Relaxed structures from a DFT study of interstitial O at the (211) twin boundary in θ-CuAl2

They can include metastable forms and reference structures, such as a clean host or a free molecule. Learned potentials proposed many of the starting structures, and made any amorphous part.

A periodic cell (Al96Cu48O), relaxed in r2SCAN with the first 24 atoms held:
145
Lattice="6.8402 -4.8015 0 1.689 9.603 0 0 0 28.1067" pbc="T T T"
Cu 1.464 2.077 0.713
Cu 2.308 6.878 0.713
Al 4.456 -0.753 1.02
Al 5.3 4.048 1.02
Al 5.98 -3.622 1.318
Al 6.825 1.18 1.318
Al 1.536 -0.371 1.495
Al 2.381 4.43 1.495
Al 3.8 1.877 1.702
Al 4.644 6.678 1.702
Cu 6.787 -1.255 1.821
Cu 7.631 3.546 1.821
Cu 1.587 2.341 26.371
Cu 2.431 7.142 26.371
Al 5.429 0.671 26.752
Al 6.273 5.473 26.752
Al 0.71 0.084 27.033
Al 1.554 4.885 27.033
Al 2.979 -1.721 27.088
Al 3.823 3.08 27.088
Al 6.177 -1.979 27.387
Al 7.022 2.823 27.387
Cu 3.087 0.707 27.653
Cu 3.932 5.509 27.653
Cu 5.326 0.292 3.055
Cu 6.17 5.093 3.056
Al 1.454 2.049 3.263
Al 2.298 6.85 3.261
Al 5.308 -2.193 3.706
Al 3.002 -0.577 3.674
Al 6.155 2.608 3.706
Al 3.847 4.224 3.674
Al 7.634 -0.094 4.003
Al 8.48 4.707 4.004
Cu 3.804 1.752 4.235
Cu 4.646 6.553 4.236
Cu 2.293 3.209 5.398
Cu 3.138 8.007 5.399
Al 5.297 0.215 5.607
Al 6.144 5.017 5.605
Al 6.8 -2.44 5.925
Al 7.643 2.362 5.926
Al 2.308 0.742 6.053
Al 3.159 5.543 6.064
Al 3.804 -1.903 6.345
Al 4.649 2.896 6.341
Cu 7.644 -0.112 6.554
Cu 8.488 4.685 6.554
Cu 5.298 -3.442 7.714
Cu 6.146 1.353 7.722
Al 2.295 3.139 7.947
Al 3.139 7.94 7.954
Al 6.133 -1.12 8.344
Al 3.795 0.493 8.282
Al 6.96 3.688 8.334
Al 4.644 5.301 8.292
Al 0.809 1.009 8.678
Al 1.654 5.804 8.691
Cu 3.793 -1.972 8.893
Cu 4.63 2.82 8.881
Cu 2.304 -0.539 10.108
Cu 3.15 4.271 10.091
Al 5.294 -3.499 10.248
Al 6.14 1.302 10.252
Al 0.816 3.407 10.537
Al 1.627 8.208 10.506
Al 3.186 1.806 10.732
Al 4.038 6.589 10.75
Al 4.682 -0.818 11
Al 5.484 3.988 11.006
Cu 0.8 0.937 11.216
Cu 1.664 5.737 11.251
Cu 6.127 -2.367 12.315
Cu 6.952 2.456 12.303
Al 2.43 -0.463 12.619
Al 3.176 4.15 12.66
Al 6.964 -0.085 12.945
Al 4.722 1.71 13.024
Al 7.96 4.653 13.003
Al 5.579 6.505 13.017
Al 1.562 2.057 13.301
Al 2.273 6.633 13.423
Cu 4.626 -0.727 13.618
Cu 5.516 4.079 13.589
O 2.754 8.424 13.636
Cu 6.247 -2.105 14.763
Cu 7 2.62 14.803
Al 3.254 0.789 15.106
Al 4.104 5.516 15.074
Al 1.715 3.601 15.415
Al 6.985 5.153 15.531
Al 2.454 8.406 15.5
Al 6.145 0.324 15.566
Al 3.903 -1.884 15.766
Al 4.727 2.913 15.778
Cu 0.902 1.246 15.906
Cu 1.759 6.034 15.899
Cu 2.364 -0.307 17.11
Cu 3.225 4.5 17.137
Al 6.237 -2.066 17.332
Al 7.067 2.732 17.34
Al 5.549 5.368 17.735
Al 4.685 0.566 17.752
Al 2.378 2.181 17.788
Al 3.241 6.972 17.788
Al 0.044 0.074 18.088
Al 0.905 4.871 18.082
Cu 3.892 -1.761 18.306
Cu 4.73 3.038 18.322
Cu 5.4 -3.215 19.48
Cu 6.247 1.581 19.473
Al 2.391 -0.225 19.669
Al 3.243 4.577 19.69
Al 0.896 2.436 20.009
Al 1.747 7.238 20.002
Al 5.385 -0.75 20.127
Al 6.231 4.053 20.125
Al 3.884 1.89 20.423
Al 4.737 6.701 20.424
Cu 0.053 0.108 20.635
Cu 0.899 4.912 20.633
Cu 2.397 3.44 21.803
Cu 3.246 8.245 21.8
Al 5.409 -3.136 22.03
Al 6.251 1.663 22.026
Al 3.901 -0.498 22.363
Al 1.569 1.115 22.42
Al 4.745 4.303 22.364
Al 2.414 5.918 22.417
Al 6.894 -1.005 22.765
Al 7.741 3.795 22.766
Cu 3.909 1.971 22.968
Cu 4.753 6.774 22.969
Cu 5.399 0.534 24.173
Cu 6.243 5.333 24.172
Al 2.413 3.503 24.329
Al 3.26 8.303 24.331
Al 6.892 -3.394 24.613
Al 7.738 1.409 24.61
Al 4.523 -1.794 24.819
Al 5.368 3.007 24.822
Al 3.069 0.801 25.093
Al 3.914 5.605 25.094
Cu 6.905 -0.91 25.314
Cu 7.75 3.89 25.314

A periodic cell (Al96Cu48O), relaxed in r2SCAN with the first 24 atoms held:
145
Lattice="6.8402 -4.8015 0 1.689 9.603 0 0 0 28.1067" pbc="T T T"
Cu 1.464 2.077 0.713
Cu 2.308 6.878 0.713
Al 4.456 -0.753 1.02
Al 5.3 4.048 1.02
Al 5.98 -3.622 1.318
Al 6.825 1.18 1.318
Al 1.536 -0.371 1.495
Al 2.381 4.43 1.495
Al 3.8 1.877 1.702
Al 4.644 6.678 1.702
Cu 6.787 -1.255 1.821
Cu 7.631 3.546 1.821
Cu 1.587 2.341 26.371
Cu 2.431 7.142 26.371
Al 5.429 0.671 26.752
Al 6.273 5.473 26.752
Al 0.71 0.084 27.033
Al 1.554 4.885 27.033
Al 2.979 -1.721 27.088
Al 3.823 3.08 27.088
Al 6.177 -1.979 27.387
Al 7.022 2.823 27.387
Cu 3.087 0.707 27.653
Cu 3.932 5.509 27.653
Cu 5.322 0.295 3.055
Cu 6.169 5.094 3.055
Al 1.454 2.049 3.261
Al 2.297 6.853 3.262
Al 5.306 -2.192 3.706
Al 3.001 -0.577 3.672
Al 6.152 2.611 3.707
Al 3.847 4.225 3.675
Al 7.631 -0.095 4.003
Al 8.477 4.711 4.003
Cu 3.801 1.755 4.238
Cu 4.644 6.555 4.235
Cu 2.29 3.208 5.403
Cu 3.13 8.01 5.397
Al 5.294 0.217 5.606
Al 6.136 5.018 5.606
Al 6.791 -2.441 5.924
Al 7.633 2.363 5.929
Al 2.301 0.741 6.048
Al 3.146 5.545 6.048
Al 3.801 -1.904 6.341
Al 4.644 2.903 6.356
Cu 7.635 -0.113 6.549
Cu 8.483 4.684 6.56
Cu 5.292 -3.449 7.718
Cu 6.137 1.36 7.726
Al 2.278 3.146 7.953
Al 3.138 7.944 7.956
Al 6.109 -1.115 8.324
Al 3.801 0.481 8.263
Al 6.966 3.678 8.345
Al 4.638 5.306 8.271
Al 0.803 0.999 8.683
Al 1.643 5.816 8.683
Cu 3.787 -1.975 8.888
Cu 4.628 2.823 8.917
Cu 2.319 -0.536 10.119
Cu 3.154 4.308 10.065
Al 5.307 -3.473 10.253
Al 6.139 1.285 10.258
Al 0.771 3.42 10.502
Al 1.65 8.173 10.543
Al 3.078 1.814 10.621
Al 4.038 6.593 10.753
Al 4.663 -0.832 11.026
Al 5.538 4.051 10.992
Cu 0.772 0.877 11.227
Cu 1.649 5.695 11.265
Cu 6.187 -2.34 12.323
Cu 6.938 2.447 12.303
O 3.25 2.288 12.439
Al 2.273 -0.777 12.708
Al 3.222 4.208 12.668
Al 7.89 4.697 12.994
Al 5.63 6.521 13.034
Al 7.102 -0.136 13.058
Al 4.842 1.708 13.24
Al 1.579 1.867 13.349
Al 2.342 6.769 13.359
Cu 4.647 -0.713 13.598
Cu 5.531 4.129 13.612
Cu 6.244 -2.109 14.782
Cu 7.077 2.679 14.777
Al 4.088 5.539 15.065
Al 3.29 0.685 15.169
Al 1.767 3.6 15.348
Al 2.575 8.396 15.402
Al 6.203 0.312 15.61
Al 7.031 5.153 15.558
Al 3.915 -1.923 15.785
Al 4.743 2.924 15.774
Cu 0.935 1.226 15.883
Cu 1.768 6.043 15.903
Cu 3.23 4.503 17.126
Cu 2.377 -0.324 17.155
Al 6.269 -2.076 17.333
Al 7.091 2.728 17.332
Al 5.557 5.364 17.74
Al 4.708 0.554 17.754
Al 2.389 2.185 17.762
Al 3.237 6.971 17.794
Al 0.066 0.066 18.082
Al 0.92 4.875 18.088
Cu 3.908 -1.776 18.325
Cu 4.748 3.035 18.304
Cu 5.417 -3.225 19.48
Cu 6.253 1.582 19.478
Al 2.408 -0.23 19.69
Al 3.25 4.574 19.675
Al 0.912 2.435 19.995
Al 1.748 7.237 20.009
Al 5.4 -0.756 20.133
Al 6.242 4.048 20.128
Al 3.9 1.897 20.422
Al 4.744 6.687 20.427
Cu 0.066 0.109 20.637
Cu 0.905 4.913 20.638
Cu 2.408 3.44 21.793
Cu 3.25 8.241 21.803
Al 5.416 -3.144 22.032
Al 6.254 1.665 22.028
Al 3.907 -0.498 22.364
Al 1.577 1.115 22.421
Al 4.756 4.299 22.361
Al 2.421 5.914 22.419
Al 6.899 -1.006 22.765
Al 7.742 3.795 22.767
Cu 3.913 1.972 22.97
Cu 4.759 6.772 22.967
Cu 5.402 0.533 24.173
Cu 6.244 5.334 24.176
Al 2.416 3.5 24.327
Al 3.259 8.301 24.329
Al 6.893 -3.392 24.61
Al 7.742 1.408 24.61
Al 4.526 -1.794 24.819
Al 5.371 3.006 24.819
Al 3.072 0.803 25.093
Al 3.912 5.602 25.091
Cu 6.908 -0.911 25.312
Cu 7.751 3.89 25.314

A periodic cell (Al96Cu48O), relaxed in r2SCAN with the first 24 atoms held:
145
Lattice="6.8402 -4.8015 0 1.689 9.603 0 0 0 28.1067" pbc="T T T"
Cu 1.464 2.077 0.713
Cu 2.308 6.878 0.713
Al 4.456 -0.753 1.02
Al 5.3 4.048 1.02
Al 5.98 -3.622 1.318
Al 6.825 1.18 1.318
Al 1.536 -0.371 1.495
Al 2.381 4.43 1.495
Al 3.8 1.877 1.702
Al 4.644 6.678 1.702
Cu 6.787 -1.255 1.821
Cu 7.631 3.546 1.821
Cu 1.587 2.341 26.371
Cu 2.431 7.142 26.371
Al 5.429 0.671 26.752
Al 6.273 5.473 26.752
Al 0.71 0.084 27.033
Al 1.554 4.885 27.033
Al 2.979 -1.721 27.088
Al 3.823 3.08 27.088
Al 6.177 -1.979 27.387
Al 7.022 2.823 27.387
Cu 3.087 0.707 27.653
Cu 3.932 5.509 27.653
Cu 5.327 0.286 3.056
Cu 6.171 5.088 3.055
Al 1.455 2.043 3.26
Al 2.299 6.844 3.261
Al 5.312 -2.199 3.706
Al 3.004 -0.588 3.671
Al 6.156 2.603 3.707
Al 3.849 4.214 3.67
Al 7.638 -0.1 4.005
Al 8.485 4.702 4.003
Cu 3.806 1.742 4.234
Cu 4.651 6.542 4.237
Cu 2.298 3.195 5.394
Cu 3.142 7.996 5.395
Al 5.299 0.201 5.604
Al 6.148 5.005 5.605
Al 6.801 -2.46 5.919
Al 7.648 2.34 5.923
Al 2.313 0.726 6.048
Al 3.155 5.528 6.053
Al 3.813 -1.919 6.342
Al 4.658 2.883 6.34
Cu 7.645 -0.14 6.554
Cu 8.493 4.668 6.554
Cu 5.308 -3.469 7.723
Cu 6.151 1.333 7.718
Al 2.299 3.11 7.945
Al 3.144 7.913 7.945
Al 6.138 -1.144 8.345
Al 3.808 0.468 8.275
Al 6.981 3.656 8.334
Al 4.648 5.269 8.275
Al 0.818 0.979 8.684
Al 1.665 5.775 8.674
Cu 3.801 -2.001 8.883
Cu 4.642 2.801 8.883
Cu 2.317 -0.557 10.086
Cu 3.162 4.23 10.096
Al 6.136 1.265 10.239
Al 5.308 -3.518 10.255
Al 0.82 3.356 10.537
Al 1.669 8.159 10.507
Al 3.195 1.762 10.745
Al 4.019 6.568 10.712
Al 4.653 -0.84 11.011
Al 5.49 3.972 11.013
Cu 0.82 0.888 11.239
Cu 1.65 5.667 11.216
Cu 6.142 -2.37 12.324
Cu 6.97 2.416 12.259
Al 2.293 -0.703 12.654
Al 3.146 4.104 12.688
Al 7.844 4.655 12.885
Al 5.577 6.474 12.932
Al 7.021 -0.105 12.975
Al 4.748 1.682 13.01
Al 1.551 1.959 13.324
Al 2.386 6.731 13.273
Cu 4.631 -0.762 13.573
Cu 5.492 4.069 13.599
Cu 7.095 2.65 14.689
Cu 6.275 -2.064 14.787
Al 3.261 0.697 15.035
Al 4.11 5.553 15.043
Al 2.703 8.41 15.219
Al 1.755 3.664 15.341
Al 7.078 5.212 15.384
Al 6.175 0.346 15.542
Al 3.929 -1.91 15.746
Al 4.668 2.87 15.695
Cu 0.971 1.272 15.837
Cu 1.793 6.117 15.902
Cu 2.353 -0.302 17.101
Cu 3.263 4.538 17.101
O 7.116 4.517 17.145
Al 6.945 2.63 17.227
Al 6.299 -1.951 17.34
Al 4.689 0.587 17.721
Al 2.374 2.209 17.761
Al 3.22 7.024 17.78
Al 5.528 5.367 17.871
Al 0.137 0.284 18.094
Al 0.953 4.922 18.082
Cu 3.906 -1.759 18.276
Cu 4.684 3.034 18.319
Cu 5.399 -3.146 19.532
Cu 6.261 1.64 19.452
Al 2.416 -0.214 19.677
Al 3.244 4.604 19.69
Al 0.901 2.475 19.999
Al 1.746 7.267 20.012
Al 5.388 -0.692 20.119
Al 6.194 4.066 20.225
Al 3.889 1.909 20.433
Al 4.729 6.732 20.428
Cu 0.041 0.128 20.609
Cu 0.9 4.945 20.626
Cu 2.39 3.461 21.8
Cu 3.246 8.274 21.796
Al 6.243 1.683 22.02
Al 5.409 -3.107 22.053
Al 3.902 -0.477 22.359
Al 1.561 1.137 22.406
Al 4.716 4.323 22.404
Al 2.413 5.948 22.41
Al 6.897 -0.977 22.765
Al 7.741 3.816 22.762
Cu 3.9 1.986 22.974
Cu 4.75 6.794 22.975
Cu 5.397 0.549 24.173
Cu 6.243 5.347 24.18
Al 2.406 3.511 24.332
Al 3.256 8.311 24.332
Al 6.892 -3.386 24.612
Al 7.737 1.415 24.606
Al 4.528 -1.783 24.816
Al 5.369 3.018 24.824
Al 3.068 0.811 25.092
Al 3.912 5.611 25.095
Cu 6.904 -0.903 25.314
Cu 7.75 3.894 25.313

A periodic cell (Al96Cu48O), relaxed in r2SCAN with the first 24 atoms held:
145
Lattice="6.8402 -4.8015 0 1.689 9.603 0 0 0 28.1067" pbc="T T T"
Cu 1.464 2.077 0.713
Cu 2.308 6.878 0.713
Al 4.456 -0.753 1.02
Al 5.3 4.048 1.02
Al 5.98 -3.622 1.318
Al 6.825 1.18 1.318
Al 1.536 -0.371 1.495
Al 2.381 4.43 1.495
Al 3.8 1.877 1.702
Al 4.644 6.678 1.702
Cu 6.787 -1.255 1.821
Cu 7.631 3.546 1.821
Cu 1.587 2.341 26.371
Cu 2.431 7.142 26.371
Al 5.429 0.671 26.752
Al 6.273 5.473 26.752
Al 0.71 0.084 27.033
Al 1.554 4.885 27.033
Al 2.979 -1.721 27.088
Al 3.823 3.08 27.088
Al 6.177 -1.979 27.387
Al 7.022 2.823 27.387
Cu 3.087 0.707 27.653
Cu 3.932 5.509 27.653
Cu 5.329 0.289 3.056
Cu 6.173 5.089 3.056
Al 1.457 2.045 3.262
Al 2.301 6.849 3.261
Al 5.314 -2.197 3.707
Al 3.007 -0.583 3.673
Al 6.16 2.605 3.708
Al 3.852 4.217 3.672
Al 7.641 -0.097 4.005
Al 8.484 4.702 4.006
Cu 3.809 1.745 4.237
Cu 4.653 6.547 4.235
Cu 2.301 3.2 5.398
Cu 3.146 8 5.401
Al 5.307 0.208 5.607
Al 6.149 5.008 5.606
Al 6.807 -2.455 5.922
Al 7.65 2.347 5.927
Al 2.316 0.732 6.054
Al 3.163 5.531 6.055
Al 3.817 -1.916 6.342
Al 4.66 2.888 6.344
Cu 7.651 -0.13 6.558
Cu 8.496 4.671 6.557
Cu 5.314 -3.461 7.72
Cu 6.155 1.339 7.725
Al 2.306 3.12 7.951
Al 3.15 7.92 7.951
Al 6.144 -1.139 8.347
Al 3.811 0.475 8.277
Al 6.987 3.665 8.344
Al 4.657 5.279 8.279
Al 0.827 0.986 8.682
Al 1.666 5.786 8.685
Cu 3.809 -1.996 8.888
Cu 4.649 2.811 8.889
Cu 2.329 -0.557 10.092
Cu 3.168 4.248 10.096
Al 5.314 -3.513 10.251
Al 6.149 1.288 10.254
Al 0.83 3.369 10.537
Al 1.675 8.171 10.526
Al 3.205 1.768 10.74
Al 4.043 6.572 10.74
Al 4.666 -0.823 11.017
Al 5.508 3.98 11.01
Cu 0.817 0.88 11.224
Cu 1.658 5.686 11.233
Cu 6.154 -2.365 12.308
Cu 6.993 2.45 12.292
Al 2.307 -0.726 12.671
Al 3.163 4.121 12.667
Al 7.013 -0.091 12.964
Al 4.761 1.686 13.001
Al 7.909 4.689 12.992
Al 5.612 6.479 12.993
Al 1.584 1.928 13.266
Al 2.386 6.737 13.307
Cu 4.653 -0.754 13.583
Cu 5.512 4.063 13.577
Cu 7.107 2.653 14.75
Cu 6.292 -2.092 14.77
Al 3.292 0.708 15.041
Al 4.121 5.537 15.027
Al 1.839 3.628 15.2
Al 2.61 8.34 15.359
Al 6.216 0.313 15.54
Al 7.032 5.113 15.529
Al 3.9 -1.91 15.719
Cu 0.944 1.172 15.746
Al 4.776 2.885 15.722
Cu 1.771 5.998 15.898
Cu 2.381 -0.286 17.108
Cu 3.294 4.516 17.076
Al 6.191 -2.267 17.268
Al 7.071 2.697 17.293
Al 2.47 2.178 17.549
Al 4.748 0.535 17.704
Al 5.577 5.364 17.714
Al 3.263 6.98 17.77
Al 1.036 4.933 18.124
Al 1.716 9.549 18.053
Cu 3.928 -1.757 18.281
O 0.919 3.007 18.262
Cu 4.721 3.015 18.291
Cu 6.255 1.552 19.445
Cu 5.36 -3.251 19.491
Al 2.407 -0.22 19.654
Al 3.323 4.63 19.707
Al 1.756 7.247 19.994
Al 0.772 2.495 20.1
Al 6.229 4.026 20.111
Al 5.314 -0.719 20.174
Al 3.905 1.893 20.417
Al 4.745 6.736 20.431
Cu 0.072 0.13 20.604
Cu 0.902 4.956 20.673
Cu 2.393 3.441 21.763
Cu 3.239 8.261 21.794
Al 5.396 -3.133 22.031
Al 6.241 1.68 22.031
Al 3.875 -0.48 22.391
Al 1.565 1.118 22.437
Al 4.743 4.306 22.358
Al 2.417 5.935 22.427
Al 6.878 -0.995 22.769
Al 7.738 3.808 22.757
Cu 3.901 1.985 22.963
Cu 4.746 6.781 22.973
Cu 5.392 0.54 24.18
Cu 6.24 5.337 24.167
Al 2.405 3.508 24.315
Al 3.249 8.304 24.33
Al 6.886 -3.391 24.619
Al 7.732 1.414 24.616
Al 4.523 -1.794 24.82
Al 5.364 3.013 24.811
Al 3.067 0.809 25.093
Al 3.907 5.605 25.09
Cu 6.904 -0.909 25.312
Cu 7.743 3.893 25.315

A periodic cell (Al96Cu48O), relaxed in r2SCAN with the first 24 atoms held:
145
Lattice="6.8402 -4.8015 0 1.689 9.603 0 0 0 28.1067" pbc="T T T"
Cu 1.464 2.077 0.713
Cu 2.308 6.878 0.713
Al 4.456 -0.753 1.02
Al 5.3 4.048 1.02
Al 5.98 -3.622 1.318
Al 6.825 1.18 1.318
Al 1.536 -0.371 1.495
Al 2.381 4.43 1.495
Al 3.8 1.877 1.702
Al 4.644 6.678 1.702
Cu 6.787 -1.255 1.821
Cu 7.631 3.546 1.821
Cu 1.587 2.341 26.371
Cu 2.431 7.142 26.371
Al 5.429 0.671 26.752
Al 6.273 5.473 26.752
Al 0.71 0.084 27.033
Al 1.554 4.885 27.033
Al 2.979 -1.721 27.088
Al 3.823 3.08 27.088
Al 6.177 -1.979 27.387
Al 7.022 2.823 27.387
Cu 3.087 0.707 27.653
Cu 3.932 5.509 27.653
Cu 5.317 0.272 3.054
Cu 6.161 5.074 3.053
Al 1.438 2.018 3.254
Al 2.284 6.824 3.254
Al 5.297 -2.216 3.701
Al 2.991 -0.619 3.673
Al 6.14 2.587 3.701
Al 3.835 4.183 3.673
Al 7.622 -0.124 4.005
Al 8.465 4.678 4.007
Cu 3.786 1.711 4.229
Cu 4.631 6.512 4.233
Cu 2.268 3.154 5.388
Cu 3.111 7.954 5.391
Al 5.265 0.152 5.596
Al 6.109 4.951 5.597
Al 6.769 -2.516 5.925
Al 7.612 2.286 5.925
Al 2.27 0.686 6.036
Al 3.118 5.486 6.042
Al 3.776 -1.969 6.345
Al 4.62 2.828 6.344
Cu 7.603 -0.193 6.545
Cu 8.446 4.609 6.549
Cu 5.256 -3.537 7.719
Cu 6.1 1.258 7.721
Al 2.241 3.038 7.928
Al 3.086 7.841 7.933
Al 6.095 -1.216 8.345
Al 3.745 0.393 8.253
Al 6.932 3.585 8.339
Al 4.598 5.192 8.258
Al 0.757 0.918 8.68
Al 1.598 5.708 8.683
Cu 3.752 -2.069 8.884
Cu 4.591 2.716 8.885
Cu 2.232 -0.629 10.058
Cu 3.072 4.149 10.053
Al 5.236 -3.608 10.254
Al 6.075 1.165 10.256
Al 1.579 8.058 10.527
Al 0.726 3.261 10.562
Al 3.875 6.495 10.617
Al 3.064 1.684 10.68
Al 4.557 -0.947 11.041
Al 5.423 3.852 10.992
Cu 0.721 0.8 11.237
Cu 1.575 5.578 11.25
Cu 6.022 -2.526 12.42
Cu 6.892 2.274 12.367
Al 2.207 -0.77 12.621
Al 3.055 3.979 12.607
Al 5.387 6.316 12.742
Al 7.719 4.542 12.828
Al 6.858 -0.213 12.897
Al 4.604 1.518 12.87
Al 2.357 6.671 13.345
Al 1.458 1.863 13.358
Cu 5.378 3.894 13.519
Cu 4.495 -0.925 13.591
Cu 6.435 -1.821 14.816
Cu 7.221 2.907 14.799
Al 3.293 0.731 15.028
Al 4.184 5.424 14.994
Al 1.914 3.726 15.278
Al 2.767 8.522 15.266
Al 7.357 5.334 15.369
Al 6.428 0.54 15.564
Al 4.808 2.838 15.742
Al 4.17 -1.698 15.91
Cu 1.053 1.393 15.932
Cu 1.984 6.215 15.888
O 5.75 5.997 15.962
Cu 2.478 -0.205 17.141
Cu 3.286 4.596 17.151
Al 7.203 2.878 17.326
Al 6.445 -1.862 17.409
Al 4.816 0.684 17.72
Al 2.49 2.293 17.792
Al 5.549 5.514 17.81
Al 3.281 7.146 17.834
Al 0.165 0.202 18.074
Al 1.032 5.064 18.099
Cu 4.843 3.163 18.274
Cu 3.981 -1.612 18.377
Cu 5.475 -3.115 19.452
Cu 6.317 1.706 19.481
Al 2.46 -0.111 19.714
Al 3.308 4.663 19.697
Al 0.966 2.533 20.013
Al 1.79 7.348 20.031
Al 6.303 4.154 20.144
Al 5.46 -0.625 20.153
Al 3.962 2.012 20.411
Al 4.787 6.799 20.43
Cu 0.113 0.213 20.635
Cu 0.96 5.011 20.644
Cu 2.448 3.524 21.809
Cu 3.29 8.328 21.82
Al 5.451 -3.064 22.032
Al 6.294 1.736 22.044
Al 3.942 -0.439 22.371
Al 1.607 1.197 22.426
Al 4.788 4.361 22.365
Al 2.456 5.997 22.427
Al 6.933 -0.935 22.763
Al 7.786 3.871 22.766
Cu 3.941 2.032 22.971
Cu 4.793 6.829 22.967
Cu 5.421 0.578 24.175
Cu 6.265 5.377 24.177
Al 2.43 3.534 24.345
Al 3.278 8.331 24.347
Al 6.907 -3.366 24.608
Al 7.755 1.432 24.608
Al 4.543 -1.755 24.826
Al 5.386 3.047 24.833
Al 3.087 0.835 25.086
Al 3.932 5.636 25.087
Cu 6.916 -0.89 25.315
Cu 7.761 3.913 25.315

A periodic cell (Al96Cu48O), relaxed in r2SCAN with the first 24 atoms held:
145
Lattice="6.8402 -4.8015 0 1.689 9.603 0 0 0 28.1067" pbc="T T T"
Cu 1.464 2.077 0.713
Cu 2.308 6.878 0.713
Al 4.456 -0.753 1.02
Al 5.3 4.048 1.02
Al 5.98 -3.622 1.318
Al 6.825 1.18 1.318
Al 1.536 -0.371 1.495
Al 2.381 4.43 1.495
Al 3.8 1.877 1.702
Al 4.644 6.678 1.702
Cu 6.787 -1.255 1.821
Cu 7.631 3.546 1.821
Cu 1.587 2.341 26.371
Cu 2.431 7.142 26.371
Al 5.429 0.671 26.752
Al 6.273 5.473 26.752
Al 0.71 0.084 27.033
Al 1.554 4.885 27.033
Al 2.979 -1.721 27.088
Al 3.823 3.08 27.088
Al 6.177 -1.979 27.387
Al 7.022 2.823 27.387
Cu 3.087 0.707 27.653
Cu 3.932 5.509 27.653
Cu 5.316 0.293 3.056
Cu 6.17 5.094 3.06
Al 1.448 2.052 3.264
Al 2.298 6.857 3.263
Al 5.301 -2.188 3.697
Al 2.994 -0.57 3.679
Al 6.149 2.607 3.698
Al 3.846 4.225 3.672
Al 7.626 -0.087 4.005
Al 8.476 4.711 4.016
Cu 3.799 1.755 4.242
Cu 4.643 6.562 4.232
Cu 2.284 3.218 5.393
Cu 3.13 8.021 5.409
Al 5.296 0.234 5.619
Al 6.127 5.022 5.603
Al 6.799 -2.423 5.912
Al 7.635 2.359 5.905
Al 3.116 5.563 6.019
Al 2.302 0.746 6.053
Al 3.796 -1.888 6.343
Al 4.637 2.904 6.346
Cu 7.63 -0.099 6.566
Cu 8.48 4.68 6.593
Cu 5.304 -3.406 7.672
Cu 6.158 1.375 7.765
Al 2.305 3.185 7.939
Al 3.147 7.93 7.964
Al 6.841 3.738 8.244
Al 4.556 5.325 8.226
Al 3.8 0.455 8.295
Al 6.145 -1.116 8.356
Al 0.916 1.05 8.651
Al 1.655 5.814 8.717
Cu 3.804 -2.025 8.927
Cu 4.59 2.789 8.883
Cu 2.298 -0.572 10.109
Cu 3.192 4.278 10.128
O 7.013 4.282 10.071
Al 5.466 -3.42 10.182
Al 6.107 1.199 10.307
Al 0.847 3.382 10.552
Al 1.726 8.182 10.72
Al 3.217 1.773 10.771
Al 4.081 6.558 10.807
Al 4.631 -0.851 11.057
Al 5.447 3.809 11.074
Cu 0.888 0.913 11.289
Cu 1.656 5.707 11.26
Cu 6.15 -2.402 12.314
Cu 6.989 2.382 12.408
Al 2.316 -0.713 12.719
Al 3.142 4.12 12.731
Al 7.032 -0.148 13.002
Al 4.735 1.681 13.059
Al 7.988 4.691 13.15
Al 5.633 6.473 13.067
Al 1.589 1.967 13.356
Al 2.409 6.734 13.364
Cu 4.642 -0.749 13.608
Cu 5.53 4.059 13.589
Cu 6.24 -2.141 14.764
Cu 7.108 2.689 14.832
Al 3.278 0.716 15.099
Al 4.124 5.503 15.08
Al 1.722 3.591 15.395
Al 2.605 8.37 15.408
Al 6.183 0.331 15.559
Al 7.007 5.134 15.602
Al 3.906 -1.917 15.768
Al 4.772 2.886 15.776
Cu 0.932 1.214 15.874
Cu 1.788 6.019 15.906
Cu 2.392 -0.316 17.133
Cu 3.24 4.473 17.122
Al 6.256 -2.082 17.321
Al 7.112 2.724 17.356
Al 4.718 0.55 17.744
Al 2.404 2.163 17.776
Al 5.545 5.355 17.764
Al 3.247 6.963 17.797
Al 0.081 0.068 18.085
Al 0.923 4.854 18.082
Cu 3.91 -1.776 18.309
Cu 4.754 3.021 18.318
Cu 5.421 -3.225 19.474
Cu 6.264 1.567 19.476
Al 2.413 -0.236 19.683
Al 3.258 4.562 19.681
Al 0.92 2.425 19.998
Al 1.758 7.228 20.007
Al 5.403 -0.762 20.131
Al 6.254 4.037 20.13
Al 3.905 1.882 20.425
Al 4.749 6.684 20.422
Cu 0.07 0.103 20.635
Cu 0.916 4.899 20.633
Cu 2.412 3.433 21.802
Cu 3.255 8.234 21.8
Al 5.42 -3.145 22.028
Al 6.265 1.655 22.027
Al 3.912 -0.505 22.361
Al 1.581 1.107 22.418
Al 4.759 4.295 22.364
Al 2.423 5.91 22.421
Al 6.904 -1.009 22.766
Al 7.749 3.789 22.765
Cu 3.919 1.964 22.966
Cu 4.764 6.766 22.965
Cu 5.403 0.529 24.174
Cu 6.249 5.33 24.174
Al 2.421 3.496 24.329
Al 3.266 8.297 24.329
Al 6.9 -3.395 24.608
Al 7.741 1.406 24.611
Al 4.527 -1.798 24.821
Al 5.372 3.004 24.823
Al 3.07 0.799 25.092
Al 3.917 5.602 25.093
Cu 6.908 -0.912 25.314
Cu 7.754 3.889 25.313
